Relaxed structures: LaAu3Al3

The outermost plane of Al on both faces of a (100) film of LaAu3Al3 was replaced by Ga, In or Tl. The film has 28 atoms in its cell. They relaxed, at the in-plane lattice that an earlier step gave it.

A (100) film of LaAu3Al3, about 9 Å thick (on the ordered crystal's own axes), relaxed in PBEsol:
28
Lattice="7.0409 0 0 0 8.6111 0 0 0 19.6023" pbc="T T F"
Al 2.172 5.089 6.382
Al 4.869 5.089 6.382
La 3.52 2.091 6.506
Au 0 3.639 6.524
Au 1.987 7.643 6.562
Au 5.054 7.643 6.562
Al 0 1.016 6.674
La 0 6.523 8.58
Au 1.688 0.879 8.712
Au 5.352 0.879 8.712
Al 1.429 3.392 8.678
Al 5.612 3.392 8.678
Au 3.52 4.85 8.764
Al 3.52 7.48 8.78
Al 0 1.131 10.822
Au 0 3.761 10.838
Al 2.091 5.219 10.924
Al 4.949 5.219 10.924
Au 1.832 7.732 10.89
Au 5.209 7.732 10.89
La 3.52 2.088 11.022
Al 3.52 7.596 12.928
Au 1.534 0.968 13.041
Au 5.507 0.968 13.041
Au 3.52 4.972 13.078
La 0 6.521 13.097
Al 1.349 3.522 13.22
Al 5.692 3.522 13.22

A (100) film of LaAu3Al3, about 9 Å thick (on the ordered crystal's own axes), relaxed in r2SCAN:
28
Lattice="7.0409 0 0 0 8.6111 0 0 0 19.6023" pbc="T T F"
Al 2.178 5.094 6.364
Al 4.863 5.094 6.364
La 3.52 2.094 6.451
Au 0 3.649 6.495
Au 1.953 7.649 6.513
Au 5.088 7.649 6.513
Al 0 1.039 6.634
La 0 6.527 8.575
Au 1.677 0.891 8.705
Au 5.364 0.891 8.705
Al 1.427 3.408 8.66
Al 5.614 3.408 8.66
Al 3.52 7.498 8.74
Au 3.52 4.864 8.766
Au 0 3.747 10.836
Al 0 1.113 10.863
Al 2.094 5.204 10.943
Al 4.947 5.204 10.943
Au 1.844 7.72 10.897
Au 5.197 7.72 10.897
La 3.52 2.084 11.027
Al 3.52 7.573 12.968
Au 1.567 0.962 13.089
Au 5.474 0.962 13.089
Au 3.52 4.962 13.107
Al 1.343 3.517 13.238
Al 5.698 3.517 13.238
La 0 6.517 13.151

A (100) film of LaAu3Al3, about 9 Å thick (on the ordered crystal's own axes), with Ga for the outermost Al, relaxed in PBEsol:
28
Lattice="7.0409 0 0 0 8.6111 0 0 0 19.8375" pbc="T T F"
Ga 2.202 5.093 6.442
Ga 4.839 5.093 6.442
La 3.52 2.175 6.604
Au 0 3.601 6.655
Au 2.037 7.66 6.702
Au 5.004 7.66 6.702
Al 0 0.999 6.86
La 0 6.487 8.618
Au 1.789 0.879 8.827
Au 5.252 0.879 8.827
Al 1.435 3.373 8.801
Al 5.606 3.373 8.801
Au 3.52 4.828 8.91
Al 3.52 7.429 9.004
Al 0 1.182 10.834
Au 0 3.783 10.928
Al 2.085 5.238 11.036
Al 4.955 5.238 11.036
Au 1.732 7.733 11.01
Au 5.309 7.733 11.01
La 3.52 2.124 11.22
Al 3.52 7.612 12.977
Au 1.483 0.951 13.136
Au 5.557 0.951 13.136
Au 3.52 5.01 13.182
La 0 6.436 13.233
Ga 1.319 3.518 13.395
Ga 5.722 3.518 13.395

A (100) film of LaAu3Al3, about 9 Å thick (on the ordered crystal's own axes), with Ga for the outermost Al, relaxed in r2SCAN:
28
Lattice="7.0409 0 0 0 8.6111 0 0 0 19.8375" pbc="T T F"
Ga 2.208 5.099 6.412
Ga 4.833 5.099 6.412
La 3.52 2.171 6.559
Au 0 3.608 6.628
Au 2.007 7.672 6.644
Au 5.034 7.672 6.644
Al 0 1.018 6.801
La 0 6.496 8.609
Au 1.758 0.884 8.818
Au 5.283 0.884 8.818
Al 1.432 3.386 8.788
Al 5.609 3.386 8.788
Au 3.52 4.841 8.91
Al 3.52 7.449 8.963
Al 0 1.162 10.874
Au 0 3.77 10.928
Al 2.089 5.225 11.05
Al 4.952 5.225 11.05
Au 1.763 7.727 11.019
Au 5.278 7.727 11.019
La 3.52 2.115 11.229
Al 3.52 7.593 13.036
Au 1.513 0.939 13.194
Au 5.528 0.939 13.194
Au 3.52 5.003 13.209
La 0 6.44 13.278
Ga 1.313 3.512 13.425
Ga 5.728 3.512 13.425

A (100) film of LaAu3Al3, about 9 Å thick (on the ordered crystal's own axes), with In for the outermost Al, relaxed in PBEsol:
28
Lattice="7.0409 0 0 0 8.6111 0 0 0 19.8375" pbc="T T F"
In 2.07 5.068 6.165
In 4.971 5.068 6.165
La 3.52 2.025 6.649
Au 2.039 7.749 6.647
Au 5.002 7.749 6.647
Al 0 0.805 6.715
Au 0 3.32 6.654
La 0 6.514 8.674
Al 1.425 3.407 8.824
Al 5.616 3.407 8.824
Au 3.52 4.854 8.839
Au 1.639 0.894 8.852
Au 5.402 0.894 8.852
Al 3.52 7.498 8.89
Al 0 1.113 10.948
Au 0 3.757 10.999
Al 2.096 5.204 11.014
Al 4.945 5.204 11.014
Au 1.881 7.717 10.985
Au 5.16 7.717 10.985
La 3.52 2.097 11.164
Al 3.52 7.806 13.123
Au 1.482 0.862 13.19
Au 5.559 0.862 13.19
Au 3.52 5.291 13.184
La 0 6.586 13.189
In 1.451 3.543 13.672
In 5.59 3.543 13.672

A (100) film of LaAu3Al3, about 9 Å thick (on the ordered crystal's own axes), with In for the outermost Al, relaxed in r2SCAN:
28
Lattice="7.0409 0 0 0 8.6111 0 0 0 19.8375" pbc="T T F"
In 2.072 5.096 6.081
In 4.969 5.096 6.081
La 3.52 2.062 6.592
Au 0 3.371 6.636
Au 2.02 7.775 6.6
Au 5.021 7.775 6.6
Al 0 0.862 6.7
La 0 6.509 8.64
Au 1.66 0.904 8.849
Au 5.381 0.904 8.849
Al 1.418 3.415 8.821
Al 5.623 3.415 8.821
Au 3.52 4.856 8.817
Al 3.52 7.497 8.883
Al 0 1.114 10.955
Au 0 3.755 11.021
Al 2.103 5.196 11.017
Al 4.938 5.196 11.017
Au 1.86 7.707 10.989
Au 5.181 7.707 10.989
La 3.52 2.102 11.197
Al 3.52 7.749 13.138
Au 1.501 0.836 13.238
Au 5.54 0.836 13.238
Au 3.52 5.24 13.202
La 0 6.55 13.246
In 1.449 3.515 13.756
In 5.592 3.515 13.756

A (100) film of LaAu3Al3, about 9 Å thick (on the ordered crystal's own axes), with Tl for the outermost Al, relaxed in PBEsol:
28
Lattice="7.0409 0 0 0 8.6111 0 0 0 19.8375" pbc="T T F"
Tl 1.964 4.916 5.959
Tl 5.076 4.916 5.959
Al 0 0.47 6.583
La 3.52 1.894 6.681
Au 0 2.956 6.734
Au 2.105 7.618 6.661
Au 4.936 7.618 6.661
Au 1.554 0.873 8.81
Au 5.487 0.873 8.81
Al 1.427 3.419 8.844
Al 5.614 3.419 8.844
Au 3.52 4.88 8.791
La 0 6.514 8.761
Al 3.52 7.544 8.909
Al 0 1.067 10.929
Au 0 3.731 11.047
Al 2.094 5.192 10.994
Al 4.947 5.192 10.994
Au 1.966 7.738 11.027
Au 5.074 7.738 11.027
La 3.52 2.097 11.076
Au 3.52 5.655 13.104
Au 1.416 0.993 13.177
Au 5.625 0.993 13.177
La 0 6.717 13.156
Al 3.52 8.141 13.254
Tl 1.556 3.695 13.879
Tl 5.485 3.695 13.879

A (100) film of LaAu3Al3, about 9 Å thick (on the ordered crystal's own axes), with Tl for the outermost Al, relaxed in r2SCAN:
28
Lattice="7.0409 0 0 0 8.6111 0 0 0 19.8375" pbc="T T F"
Tl 1.956 4.97 5.831
Tl 5.085 4.97 5.831
Al 0 0.536 6.557
La 3.52 1.951 6.635
Au 2.096 7.667 6.6
Au 4.945 7.667 6.6
Au 0 3.019 6.715
La 0 6.523 8.73
Au 1.568 0.895 8.816
Au 5.473 0.895 8.816
Al 1.419 3.436 8.844
Al 5.621 3.436 8.844
Au 3.52 4.886 8.765
Al 3.52 7.557 8.883
Al 0 1.055 10.955
Al 2.101 5.175 10.993
Al 4.94 5.175 10.993
Au 1.952 7.716 11.021
Au 5.089 7.716 11.021
La 3.52 2.088 11.107
Au 0 3.725 11.072
Au 3.52 5.592 13.123
Au 1.425 0.944 13.237
Au 5.616 0.944 13.237
La 0 6.66 13.203
Al 3.52 8.075 13.28
Tl 1.564 3.642 14.006
Tl 5.477 3.642 14.006
